Relaxed structures from a DFT study of a Si vacancy near the interface of HfO2/SiO2 on Si0.75Ge0.25(001) strained to Si

They can include metastable forms and reference structures, such as a clean host or a free molecule. Learned potentials proposed many of the starting structures, and made any amorphous part.

A periodic cell (Ge22H4Hf33O130Si99, charge -1, net moment 1 μB), relaxed in r2SCAN:
288
Lattice="10.8885 0 0 0 10.8885 0 1.0626 -0.3853 38.1647" pbc="T T T"
O 2.837 2.777 0.052
O 8.305 8.146 0.101
Si 4.042 3.873 0.232
Si 9.472 9.279 0.21
Si 1.595 1.757 0.334
Si 1.996 7.067 0.312
Si 4.068 9.396 0.292
Si 7.203 6.992 0.412
Si 7.497 1.809 0.497
Si 9.14 3.577 0.488
Ge 2.825 0.069 1.548
Si 0.237 8.149 1.508
Si 8.511 0.06 1.645
Si 5.671 2.78 1.61
Ge 5.589 8.192 1.644
Ge 8.31 5.401 1.734
Si 3.059 5.509 1.654
Ge 0.065 2.761 1.767
Si 4.288 1.393 2.95
Ge 1.545 4.209 3.017
Si 9.811 6.797 2.976
Si 1.51 9.54 2.972
Ge 7.022 9.628 2.987
Si 6.918 4.098 3.13
Si 4.33 6.815 3.117
Si 9.764 1.304 3.185
Si 5.608 0.059 4.383
Si 8.344 2.725 4.441
Ge 2.935 2.753 4.385
Si 2.889 8.212 4.364
Ge 8.4 8.165 4.364
Si 0.253 -0.031 4.486
Si 0.204 5.521 4.458
Si 5.647 5.463 4.507
Si 1.583 1.375 5.829
Si 6.966 1.391 5.774
Si 9.722 4.111 5.805
Si 4.211 4.175 5.812
Si 1.614 6.824 5.773
Si 7.002 6.851 5.822
Si 4.288 9.54 5.757
Si 9.744 9.526 5.794
Ge 5.581 2.766 7.146
Si 2.977 0.024 7.175
Ge 8.319 -0.017 7.153
Si 0.249 2.79 7.186
Si 8.371 5.505 7.182
Ge 0.212 8.136 7.168
Si 5.494 8.066 7.162
Ge 3.181 5.778 7.269
Si 9.739 1.381 8.496
Si 1.658 4.236 8.474
Si 6.916 9.462 8.511
Si 4.291 1.383 8.588
Ge 6.826 4.293 8.564
Si 9.723 6.812 8.6
Ge 1.722 9.413 8.567
Si 5.681 0.006 9.918
Si 11.082 -0.045 9.89
Si 2.942 2.837 9.876
Ge 8.3 2.758 9.93
Si 11.131 5.457 9.922
Ge 3.267 7.859 9.941
Si 8.325 8.188 9.924
Si 5.357 5.733 9.979
Si 1.555 1.406 11.093
Si 9.708 4.128 11.245
Si 1.597 6.796 11.325
Si 6.944 6.847 11.289
Si 4.383 9.516 11.281
Si 9.686 9.542 11.328
Si 6.989 1.344 11.372
Si 4.284 4.147 11.365
Ge 2.935 0.085 12.471
Ge 11.048 2.655 12.523
Si 5.649 2.733 12.738
Ge 8.323 5.468 12.663
Si 11.097 8.181 12.653
Si 8.336 -0.015 12.79
Si 2.941 5.51 12.751
Ge 5.708 8.223 12.794
Ge 1.527 4.05 13.915
Si 1.63 9.593 13.867
Si 4.267 1.322 14.038
Si 9.767 1.327 14.059
Si 6.975 4.099 14.137
Si 9.729 6.852 14.052
Si 4.232 6.913 14.19
Ge 7.046 9.554 14.386
Si 2.626 2.476 15.23
Si 10.882 5.211 15.232
Si 0.535 0.168 15.3
Si 8.692 2.973 15.312
Si 3.252 8.772 15.347
Si 5.843 5.758 15.437
Si 5.039 10.436 15.399
Si 8.253 7.834 15.623
O 1.571 1.345 15.779
O 9.775 4.114 15.827
O 7.065 6.747 15.896
H 0.755 5.83 16.339
O 3.085 3.265 16.582
O 8.15 2.197 16.655
O 11.162 10.231 16.71
H 5.234 0.005 16.808
O 2.466 8.653 16.826
O 5.138 5.379 16.867
O 8.901 8.053 17.131
Si 1.261 9.355 17.673
Si 2.602 3.364 18.116
O 6.475 3.53 18.114
Si 7.863 2.697 18.16
O 1.075 3.957 18.231
O 10.032 5.89 18.191
Si 5.316 4.643 18.278
Si 9.788 7.483 18.364
O 11.219 8.236 18.392
O 9.235 3.437 18.664
O 2.69 1.897 18.772
O 3.825 4.216 18.794
Si 10.509 4.463 18.806
O 1.939 10.258 18.841
O 7.477 1.463 19.112
O 5.935 5.581 19.454
Si 2.056 0.745 19.684
O 9.007 7.728 19.802
O 11.444 1.272 20.057
O 6.667 10.054 20.149
Si 7.533 0.531 20.412
O 10.737 4.696 20.385
O 9.123 0.233 20.632
O 2.912 0.549 21.041
Si 6.383 5.176 20.958
Si 10.389 1.019 21.226
O 7.829 4.522 21.237
Si 9.195 7.976 21.392
Hf 5.998 8.779 21.469
O 5.282 4.143 21.595
O 6.379 6.643 21.678
O 7.061 1.207 21.797
O 3.247 5.742 21.827
O 10.359 8.941 21.769
Hf 9.717 4.449 21.983
O 10.026 2.4 22.076
O 4.146 8.215 22.051
O 9.323 6.564 22.246
O 7.852 8.551 22.221
O 2.847 3.126 22.327
Si 3.886 4.348 22.35
O 1.546 7.682 22.318
O 11.055 0.269 22.504
Si 3.01 7.169 22.535
O 5.396 10.256 22.735
Hf 3.138 1.017 22.944
O 11.288 4.799 23.309
Hf 0.692 9.221 23.294
Hf 7.579 6.616 23.494
O 2.586 9.938 23.456
Hf 6.574 0.836 23.687
O 4.896 1.939 23.739
O 1.589 1.801 23.901
O 3.838 4.582 24.009
O 6.466 4.989 23.981
Hf 10.432 1.526 24.123
O 8.855 4.848 24.117
O 8.404 1.962 24.168
O 3.343 7.189 24.21
O 5.877 7.597 24.206
Hf 1.842 3.814 24.335
Hf 4.439 9.177 24.286
O 11.459 7.813 24.827
Hf 10.426 6.017 24.894
O 8.726 7.437 24.948
O 10.632 10.586 24.898
O 6.218 10.134 25.05
Hf 5.036 5.905 25.145
O 3.713 0.321 25.221
Hf 7.499 3.589 25.173
O 10.996 3.059 25.421
O 1.376 5.465 25.628
O 6.575 1.656 25.702
Hf 4.537 2.181 25.877
O 2.714 2.997 26.061
O 5.584 3.994 26.092
Hf 2.154 7.301 26.173
O 3.713 8.757 26.191
O 6.696 6.257 26.484
O 3.756 6.006 26.669
O 8.598 9.755 26.683
O 9.787 5.982 26.769
Hf 6.814 -0.257 26.915
Hf 8.295 7.571 26.943
O 1.452 0.759 27.008
O 1.279 9.105 27.03
Hf 10.518 10.403 26.953
O 7.993 3.743 27.064
Hf 3.017 10.458 27.066
O 9.92 1.436 27.192
Hf 0.937 2.699 27.321
O 4.689 0.876 27.511
O 6.486 8.805 27.715
Hf 6.507 4.901 28.052
O 1.945 6.891 28.232
O 9.97 7.934 28.178
O 7.262 1.121 28.348
O 10.387 3.9 28.358
Hf 8.874 2.481 28.538
O 2.238 3.778 28.478
O 4.902 3.659 28.616
Hf 3.378 5.456 28.657
O 8.02 6.16 28.706
Hf 9.953 5.84 28.913
O 5.223 6.376 29.006
O 2.768 9.71 29.029
O 10.616 10.32 29.034
Hf 0.831 8.497 29.141
Hf 5.595 1.868 29.366
O 0.92 1.854 29.502
Hf 5.758 8.317 29.548
O 7.298 3.457 29.56
O 5.409 10.478 29.822
O 3.723 1.497 30.048
O 11.067 6.921 30.269
O 9.277 1.869 30.429
Hf 2.35 2.957 30.362
O 2.9 5.098 30.539
O 7.376 8.191 30.521
Hf 10.896 0.477 30.746
Hf 3.605 10.354 30.683
O 9.534 4.658 30.886
O 4.396 8.46 31.043
O 0.91 9.348 31.047
O 5.842 2.499 31.392
Hf 7.924 3.235 31.556
O 1.941 0.844 31.754
O 1.044 3.674 31.808
Si 10.567 4.492 32.111
Si 7.704 8.389 32.092
O 3.492 3.365 32.228
O 7.064 4.921 32.22
O 9.165 7.825 32.349
Hf 11.158 7.858 32.311
O 9.873 0.083 32.432
O 2.385 7.199 32.415
O 7.458 9.937 32.46
Hf 2.505 5.17 32.625
Si 4.825 2.589 32.673
O 7.794 1.688 32.771
O 11.227 5.8 32.778
O 6.491 7.578 32.905
O 3.201 9.825 32.852
O 4.257 1.099 33.023
Si 8.398 0.232 33.078
Si 2.741 0.464 33.147
O 4.715 5.931 33.091
Hf 4.044 7.938 33.124
O 9.735 3.577 33.201
Si 6.365 5.925 33.243
O 5.435 3.309 34
O 11.18 8.72 34.087
O 1.913 0.771 34.458
O 2.435 5.184 34.579
O 8.245 0.052 34.697
O 7.175 5.827 34.652
Si 9.963 3.424 34.873
O 3.404 7.593 34.97
O 11.495 2.876 35.186
O 8.769 2.492 35.393
O 9.623 4.905 35.402
O 9.245 7.46 35.379
O 3.475 2.535 35.456
Si 5.102 2.791 35.536
Si 10.741 8.133 35.525
Si 1.944 1.955 35.584
Si 8.476 6.053 35.619
Si 2.426 6.433 35.61
Si 7.79 1.225 35.716
O 6.178 1.553 35.656
O 11.803 6.96 35.856
O 5.437 3.79 36.776
O 10.811 9.205 36.766
O 1.849 1.269 37.04
O 2.83 5.866 37.073
O 7.863 5.979 37.113
O 8.123 0.763 37.211
H 5.774 9.582 37.241
H 10.693 3.605 37.322
O 4.023 7.905 37.969

A periodic cell (Ge22H4Hf33O130Si99), relaxed in r2SCAN:
288
Lattice="10.8885 0 0 0 10.8885 0 1.0626 -0.3853 38.1647" pbc="T T T"
O 2.833 2.788 0.097
O 8.301 8.161 0.146
Si 4.037 3.888 0.242
Si 9.471 9.291 0.221
Si 1.587 1.769 0.35
Si 1.986 7.087 0.32
Si 4.057 9.424 0.318
Si 7.202 7 0.426
Si 7.488 1.832 0.518
Si 9.126 3.605 0.524
Si 0.228 8.157 1.538
Ge 2.822 0.093 1.595
Si 5.662 2.813 1.642
Si 8.503 0.072 1.652
Si 3.061 5.534 1.663
Ge 5.575 8.195 1.652
Ge 0.061 2.781 1.786
Ge 8.292 5.42 1.786
Si 4.28 1.436 2.991
Ge 1.547 4.241 3.022
Si 9.794 6.82 3.023
Si 1.519 9.531 3.004
Ge 7.006 9.634 2.986
Si 4.322 6.83 3.143
Si 9.754 1.317 3.186
Si 6.883 4.134 3.181
Si 5.598 0.06 4.388
Si 8.329 2.742 4.438
Ge 2.926 2.813 4.432
Si 2.91 8.213 4.428
Ge 8.347 8.173 4.404
Si 0.248 -0.027 4.477
Si 0.217 5.534 4.485
Si 5.617 5.514 4.584
Si 1.569 1.391 5.806
Si 6.961 1.387 5.753
Si 9.713 4.124 5.787
Si 1.614 6.838 5.844
Si 9.725 9.538 5.771
Si 4.305 9.556 5.811
Si 4.207 4.226 5.921
Si 6.941 6.897 5.932
Ge 8.349 0.022 7.129
Ge 5.583 2.727 7.142
Si 2.958 0.061 7.153
Si 11.07 2.739 7.152
Si 8.385 5.51 7.171
Ge 11.052 8.153 7.16
Si 5.539 8.219 7.361
Ge 2.958 5.627 7.485
Si 9.739 1.36 8.495
Si 1.508 4.083 8.539
Ge 6.957 4.153 8.505
Ge 1.624 9.51 8.501
Si 7.013 9.56 8.544
Si 4.283 1.37 8.59
Si 9.72 6.8 8.602
Ge 3.23 7.897 9.58
Si 5.694 0.025 9.922
Si 11.053 -0.043 9.899
Si 2.914 2.774 9.89
Si 11.085 5.424 9.942
Si 5.566 5.471 9.924
Si 8.348 8.185 9.922
Ge 8.345 2.692 9.957
Si 1.546 1.356 11.116
Si 4.373 9.436 11.138
Si 1.663 6.789 11.183
Si 6.944 6.822 11.234
Si 4.282 4.095 11.334
Si 9.692 4.101 11.275
Si 9.7 9.514 11.331
Si 6.992 1.325 11.389
Ge 2.945 -0.013 12.42
Ge 11.053 2.627 12.539
Si 11.149 8.135 12.588
Si 5.647 2.701 12.743
Ge 8.293 5.435 12.669
Si 2.963 5.517 12.676
Ge 5.67 8.177 12.719
Si 8.338 -0.052 12.782
Si 1.636 9.544 13.849
Ge 1.557 4.053 13.871
Si 4.258 1.26 13.996
Si 9.746 6.828 13.997
Si 9.758 1.29 14.051
Si 6.955 4.069 14.147
Si 4.233 6.888 14.16
Ge 7.029 9.5 14.328
Si 2.634 2.457 15.194
Si 10.892 5.191 15.194
Si 0.537 0.137 15.274
Si 8.696 2.939 15.307
Si 3.254 8.741 15.338
Si 5.84 5.742 15.431
Si 5.047 10.396 15.371
Si 8.272 7.809 15.589
O 1.557 1.34 15.713
O 9.792 4.085 15.773
O 7.091 6.713 15.84
H 0.746 5.832 16.3
O 3.087 3.235 16.548
O 8.166 2.17 16.649
O 11.188 10.209 16.683
H 5.274 -0.028 16.77
O 2.478 8.626 16.814
O 5.128 5.411 16.862
O 8.917 8.033 17.09
Si 1.276 9.339 17.668
O 6.485 3.542 18.034
Si 2.602 3.344 18.091
Si 7.863 2.697 18.15
O 1.078 3.948 18.196
O 10.043 5.88 18.159
Si 5.32 4.64 18.262
Si 9.793 7.47 18.346
O 11.223 8.225 18.369
O 9.238 3.438 18.633
O 2.682 1.877 18.74
O 3.83 4.194 18.758
Si 10.517 4.456 18.793
O 1.954 10.247 18.824
O 7.451 1.486 19.115
O 5.941 5.558 19.444
Si 2.058 0.734 19.679
O 9.009 7.724 19.774
O 11.444 1.254 20.044
O 6.656 10.064 20.141
Si 7.522 0.539 20.411
O 10.743 4.689 20.367
O 9.117 0.244 20.605
O 2.916 0.55 21.032
Si 6.388 5.173 20.957
Si 10.383 1.017 21.215
O 7.835 4.516 21.222
Si 9.2 7.977 21.371
Hf 5.997 8.788 21.471
O 5.286 4.142 21.593
O 6.384 6.645 21.662
O 10.372 8.936 21.735
O 7.062 1.21 21.799
O 3.255 5.743 21.824
Hf 9.723 4.451 21.977
O 4.146 8.217 22.036
O 10.028 2.403 22.058
O 9.323 6.564 22.223
O 7.86 8.557 22.201
O 2.854 3.127 22.323
O 1.549 7.679 22.313
Si 3.892 4.35 22.351
O 11.037 0.265 22.497
Si 3.014 7.17 22.53
O 5.394 10.263 22.736
Hf 3.143 1.02 22.942
O 11.291 4.8 23.301
Hf 0.691 9.218 23.282
O 2.582 9.941 23.448
Hf 7.583 6.623 23.485
Hf 6.576 0.841 23.691
O 4.898 1.943 23.74
O 1.588 1.801 23.89
O 3.841 4.585 24.009
O 6.47 4.998 23.979
Hf 10.433 1.527 24.118
O 8.86 4.852 24.103
O 8.406 1.969 24.163
O 3.348 7.195 24.205
O 5.881 7.605 24.192
Hf 1.844 3.816 24.332
Hf 4.437 9.182 24.287
O 11.459 7.816 24.82
Hf 10.428 6.019 24.892
O 8.728 7.439 24.941
O 10.636 10.592 24.897
Hf 5.039 5.913 25.144
O 6.216 10.139 25.053
O 3.711 0.325 25.217
Hf 7.502 3.596 25.172
O 10.998 3.061 25.418
O 1.378 5.468 25.624
O 6.578 1.663 25.702
Hf 4.538 2.188 25.877
O 2.713 3 26.059
O 5.585 4.001 26.09
Hf 2.153 7.305 26.172
O 3.712 8.761 26.189
O 6.695 6.266 26.484
O 3.757 6.013 26.669
O 8.601 9.76 26.68
O 9.787 5.987 26.767
Hf 6.818 -0.252 26.917
Hf 8.297 7.577 26.94
O 1.454 0.766 27.014
O 1.279 9.11 27.03
Hf 10.52 10.411 26.953
O 7.993 3.749 27.065
Hf 3.018 10.463 27.065
O 9.921 1.444 27.197
Hf 0.936 2.706 27.32
O 4.687 0.883 27.511
O 6.492 8.812 27.721
Hf 6.507 4.909 28.053
O 1.939 6.892 28.231
O 9.972 7.937 28.178
O 7.261 1.128 28.35
O 10.386 3.907 28.363
Hf 8.873 2.488 28.541
O 2.239 3.781 28.481
O 4.903 3.665 28.618
Hf 3.377 5.463 28.657
O 8.021 6.167 28.707
Hf 9.954 5.849 28.913
O 5.222 6.384 29.01
O 2.769 9.711 29.029
O 10.617 10.326 29.037
Hf 0.831 8.504 29.141
Hf 5.593 1.874 29.368
O 0.918 1.861 29.513
O 7.296 3.464 29.566
Hf 5.763 8.324 29.554
O 5.405 10.482 29.824
O 3.724 1.503 30.058
O 11.063 6.933 30.277
O 9.271 1.872 30.436
Hf 2.35 2.964 30.366
O 2.897 5.109 30.543
O 7.378 8.206 30.535
Hf 10.893 0.483 30.75
Hf 3.6 10.357 30.683
O 9.535 4.66 30.9
O 4.4 8.467 31.053
O 0.916 9.356 31.051
O 5.846 2.502 31.403
Hf 7.924 3.239 31.559
O 1.942 0.854 31.766
O 1.05 3.683 31.819
Si 10.572 4.499 32.121
Si 7.707 8.402 32.105
O 3.498 3.378 32.233
O 7.071 4.924 32.243
Hf 11.16 7.866 32.31
O 9.877 0.092 32.445
O 2.389 7.209 32.425
O 9.168 7.838 32.368
O 7.46 9.948 32.486
Hf 2.509 5.181 32.627
Si 4.827 2.599 32.68
O 7.802 1.703 32.794
O 11.23 5.81 32.786
O 6.496 7.586 32.919
O 3.206 9.836 32.864
O 4.256 1.116 33.05
Si 8.405 0.245 33.094
O 4.719 5.941 33.105
Hf 4.05 7.949 33.126
Si 2.742 0.474 33.156
O 9.75 3.584 33.22
Si 6.369 5.934 33.257
O 5.43 3.322 34.014
O 11.188 8.72 34.101
O 1.917 0.781 34.473
O 2.436 5.193 34.59
O 8.257 0.069 34.719
O 7.176 5.839 34.673
Si 9.969 3.435 34.884
O 3.411 7.607 34.982
O 11.495 2.884 35.227
O 8.774 2.512 35.423
O 9.632 4.917 35.421
O 9.25 7.471 35.412
O 3.475 2.544 35.492
Si 5.101 2.802 35.543
Si 10.75 8.137 35.535
Si 1.945 1.961 35.598
Si 8.482 6.06 35.63
Si 2.434 6.446 35.612
Si 7.793 1.246 35.727
O 6.18 1.568 35.673
O 11.813 6.972 35.889
O 5.433 3.796 36.796
O 10.812 9.209 36.786
O 1.851 1.272 37.062
O 2.846 5.885 37.085
O 7.877 5.978 37.136
O 8.107 0.795 37.237
H 5.768 9.611 37.273
H 10.672 3.669 37.368
O 3.986 7.957 38.009

A periodic cell (Ge22H4Hf33O130Si99, charge +1, net moment 1 μB), relaxed in r2SCAN:
288
Lattice="10.8885 0 0 0 10.8885 0 1.0626 -0.3853 38.1647" pbc="T T T"
O 2.855 2.81 0.114
Si 4.061 3.908 0.222
O 8.321 8.182 0.162
Si 9.493 9.31 0.201
Si 1.607 1.791 0.342
Si 2.02 7.112 0.295
Si 4.086 9.454 0.307
Si 7.23 7.012 0.415
Si 7.519 1.847 0.492
Si 9.159 3.624 0.506
Si 0.264 8.182 1.506
Ge 2.845 0.121 1.589
Si 8.534 0.095 1.636
Si 5.694 2.833 1.614
Si 3.085 5.554 1.644
Ge 5.6 8.212 1.633
Ge 0.083 2.799 1.785
Ge 8.332 5.435 1.777
Si 4.311 1.47 2.977
Ge 1.575 4.264 3.012
Si 9.856 6.838 2.991
Si 1.531 9.561 2.983
Ge 7.029 9.656 2.955
Si 4.346 6.847 3.119
Si 9.777 1.334 3.182
Si 6.922 4.135 3.156
Ge 8.415 8.207 4.335
Si 5.629 0.091 4.36
Ge 2.945 2.84 4.433
Si 8.357 2.752 4.437
Si 2.924 8.237 4.384
Si 0.27 -0.002 4.476
Si 0.25 5.545 4.487
Si 5.654 5.521 4.536
Si 6.98 1.4 5.749
Si 1.598 1.408 5.813
Si 9.748 4.13 5.79
Si 1.624 6.908 5.831
Si 7.055 6.874 5.817
Si 4.299 9.597 5.75
Si 9.736 9.563 5.761
Si 4.273 4.249 5.913
Ge 8.352 0.029 7.131
Ge 5.6 2.726 7.149
Si 5.694 8.271 7.109
Si 2.967 0.056 7.162
Si 0.227 2.772 7.164
Si 8.406 5.501 7.169
Ge 11.035 8.174 7.161
Ge 2.974 5.666 7.426
Si 9.747 1.381 8.5
Ge 6.967 4.152 8.513
Ge 1.592 9.531 8.511
Si 4.283 1.373 8.589
Si 1.551 4.13 8.589
Si 9.72 6.802 8.603
Si 7.008 9.544 8.552
Ge 3.009 7.92 9.745
Si 5.664 -0.003 9.918
Si 11.025 -0.032 9.913
Si 2.923 2.766 9.914
Si 8.334 8.166 9.931
Ge 8.329 2.675 9.967
Si 5.568 5.422 9.955
Si 11.051 5.419 9.967
Si 1.531 1.354 11.127
Si 6.927 6.807 11.247
Si 4.352 9.413 11.158
Si 9.669 4.077 11.293
Si 1.565 6.758 11.29
Si 9.672 9.512 11.341
Si 6.968 1.301 11.392
Si 4.274 4.075 11.37
Ge 2.919 -0.026 12.435
Ge 11.039 2.615 12.56
Si 11.084 8.142 12.649
Ge 8.271 5.413 12.689
Si 2.944 5.496 12.711
Ge 5.651 8.153 12.737
Si 8.312 -0.063 12.796
Si 5.634 2.675 12.767
Ge 1.537 4.037 13.898
Si 1.614 9.538 13.87
Si 4.237 1.238 14.014
Si 9.705 6.809 14.032
Si 9.738 1.275 14.064
Si 6.935 4.049 14.17
Si 4.209 6.875 14.18
Ge 7.006 9.486 14.344
Si 2.614 2.442 15.218
Si 10.874 5.179 15.22
Si 0.514 0.126 15.299
Si 8.68 2.92 15.33
Si 3.23 8.728 15.36
Si 5.026 10.379 15.39
Si 5.808 5.722 15.455
Si 8.241 7.79 15.619
O 1.53 1.331 15.726
O 9.777 4.068 15.779
O 7.055 6.7 15.851
H 0.734 5.828 16.315
O 3.077 3.224 16.558
O 8.157 2.141 16.661
O 11.166 10.19 16.695
H 5.263 -0.043 16.786
O 2.454 8.612 16.824
O 5.088 5.399 16.875
O 8.892 8.02 17.105
Si 1.254 9.322 17.691
O 6.477 3.542 18.002
Si 2.588 3.326 18.107
Si 7.846 2.686 18.163
O 1.065 3.935 18.194
O 10.021 5.86 18.152
Si 5.306 4.624 18.276
Si 9.771 7.448 18.364
O 11.203 8.2 18.371
O 9.227 3.42 18.631
O 2.668 1.851 18.73
O 3.82 4.17 18.771
Si 10.503 4.442 18.804
O 1.934 10.231 18.836
O 7.409 1.487 19.126
O 5.938 5.542 19.446
Si 2.049 0.722 19.694
O 8.988 7.705 19.782
O 11.44 1.251 20.051
O 6.648 10.052 20.141
Si 7.511 0.528 20.416
O 10.735 4.684 20.369
O 9.111 0.246 20.578
O 2.915 0.539 21.035
Si 6.388 5.167 20.964
Si 10.369 1.013 21.216
O 7.834 4.508 21.215
Si 9.194 7.971 21.379
Hf 5.991 8.784 21.485
O 5.285 4.136 21.594
O 6.387 6.642 21.659
O 10.375 8.928 21.714
O 7.066 1.193 21.808
O 3.252 5.734 21.822
Hf 9.716 4.444 21.988
O 4.139 8.209 22.026
O 10.017 2.399 22.056
O 9.319 6.559 22.228
O 7.86 8.557 22.209
O 2.856 3.117 22.322
O 1.544 7.67 22.31
Si 3.89 4.343 22.354
O 11.012 0.255 22.498
Si 3.01 7.163 22.527
O 5.379 10.264 22.74
Hf 3.146 1.012 22.951
O 11.29 4.795 23.299
Hf 0.685 9.21 23.277
O 2.573 9.933 23.447
Hf 7.581 6.623 23.491
Hf 6.573 0.833 23.702
O 4.899 1.943 23.745
O 1.582 1.792 23.883
O 3.837 4.58 24.01
O 6.468 4.996 23.976
Hf 10.427 1.519 24.122
O 8.858 4.846 24.101
O 8.402 1.965 24.166
O 3.345 7.191 24.202
O 5.876 7.604 24.185
Hf 1.841 3.808 24.33
Hf 4.429 9.178 24.291
O 11.457 7.81 24.816
Hf 10.427 6.013 24.893
O 8.728 7.436 24.942
O 10.634 10.584 24.898
Hf 5.035 5.91 25.141
O 6.211 10.132 25.056
O 3.707 0.321 25.211
Hf 7.498 3.591 25.172
O 10.996 3.057 25.416
O 1.377 5.462 25.622
O 6.576 1.658 25.707
Hf 4.537 2.187 25.88
O 2.71 2.994 26.057
O 5.583 3.998 26.088
Hf 2.15 7.3 26.169
O 3.709 8.756 26.189
O 6.695 6.262 26.479
O 3.756 6.01 26.667
O 8.598 9.757 26.68
O 9.787 5.982 26.767
Hf 6.815 -0.258 26.92
Hf 8.296 7.574 26.94
O 1.451 0.763 27.015
O 1.276 9.106 27.027
Hf 10.517 10.407 26.951
O 7.992 3.745 27.064
Hf 3.014 10.46 27.061
O 9.921 1.441 27.194
Hf 0.935 2.703 27.317
O 4.684 0.878 27.511
O 6.495 8.802 27.72
Hf 6.506 4.906 28.05
O 1.933 6.885 28.229
O 9.972 7.934 28.176
O 7.261 1.122 28.352
O 10.386 3.903 28.363
Hf 8.872 2.484 28.536
O 2.24 3.777 28.481
O 4.902 3.658 28.615
Hf 3.376 5.461 28.653
O 8.021 6.163 28.706
Hf 9.954 5.846 28.908
O 5.221 6.378 29.008
O 2.768 9.704 29.023
O 10.616 10.322 29.038
Hf 0.832 8.503 29.136
Hf 5.594 1.87 29.363
O 0.922 1.857 29.515
O 7.297 3.462 29.564
Hf 5.769 8.317 29.551
O 5.403 10.47 29.817
O 3.728 1.496 30.064
O 11.061 6.934 30.279
O 9.272 1.87 30.435
Hf 2.356 2.96 30.363
O 2.901 5.107 30.543
O 7.384 8.202 30.536
Hf 10.897 0.482 30.746
Hf 3.598 10.349 30.676
O 9.538 4.657 30.901
O 0.929 9.356 31.047
O 4.403 8.459 31.051
O 5.853 2.495 31.402
Hf 7.928 3.236 31.551
O 1.946 0.853 31.772
O 1.058 3.682 31.819
Si 10.579 4.498 32.117
Si 7.713 8.404 32.104
O 3.505 3.378 32.234
O 7.082 4.921 32.248
Hf 11.166 7.862 32.295
O 9.884 0.09 32.446
O 2.396 7.207 32.425
O 9.174 7.844 32.376
O 7.462 9.951 32.484
Hf 2.515 5.18 32.618
Si 4.835 2.597 32.675
O 7.81 1.708 32.803
O 11.236 5.809 32.785
O 6.503 7.587 32.921
O 3.219 9.836 32.863
Si 8.411 0.246 33.087
O 4.263 1.121 33.067
O 4.729 5.939 33.11
Hf 4.061 7.949 33.112
Si 2.753 0.473 33.155
O 9.764 3.582 33.223
Si 6.379 5.935 33.255
O 5.443 3.323 34.009
O 11.209 8.714 34.095
O 1.934 0.779 34.481
O 2.438 5.195 34.59
O 8.266 0.068 34.717
O 7.189 5.842 34.677
Si 9.984 3.437 34.877
O 3.422 7.616 34.98
O 11.508 2.886 35.235
O 8.793 2.516 35.434
O 9.65 4.917 35.427
O 9.267 7.473 35.422
O 3.49 2.55 35.507
Si 5.116 2.806 35.532
Si 10.769 8.139 35.523
Si 1.96 1.965 35.592
Si 8.5 6.061 35.62
Si 2.448 6.454 35.598
Si 7.808 1.249 35.716
O 6.196 1.577 35.687
O 11.832 6.983 35.912
O 5.449 3.81 36.785
O 10.825 9.224 36.774
O 1.866 1.286 37.069
O 2.879 5.899 37.077
O 7.903 5.98 37.138
O 8.129 0.793 37.231
H 5.799 9.657 37.273
H 10.731 3.701 37.366
O 4.021 7.984 38.001
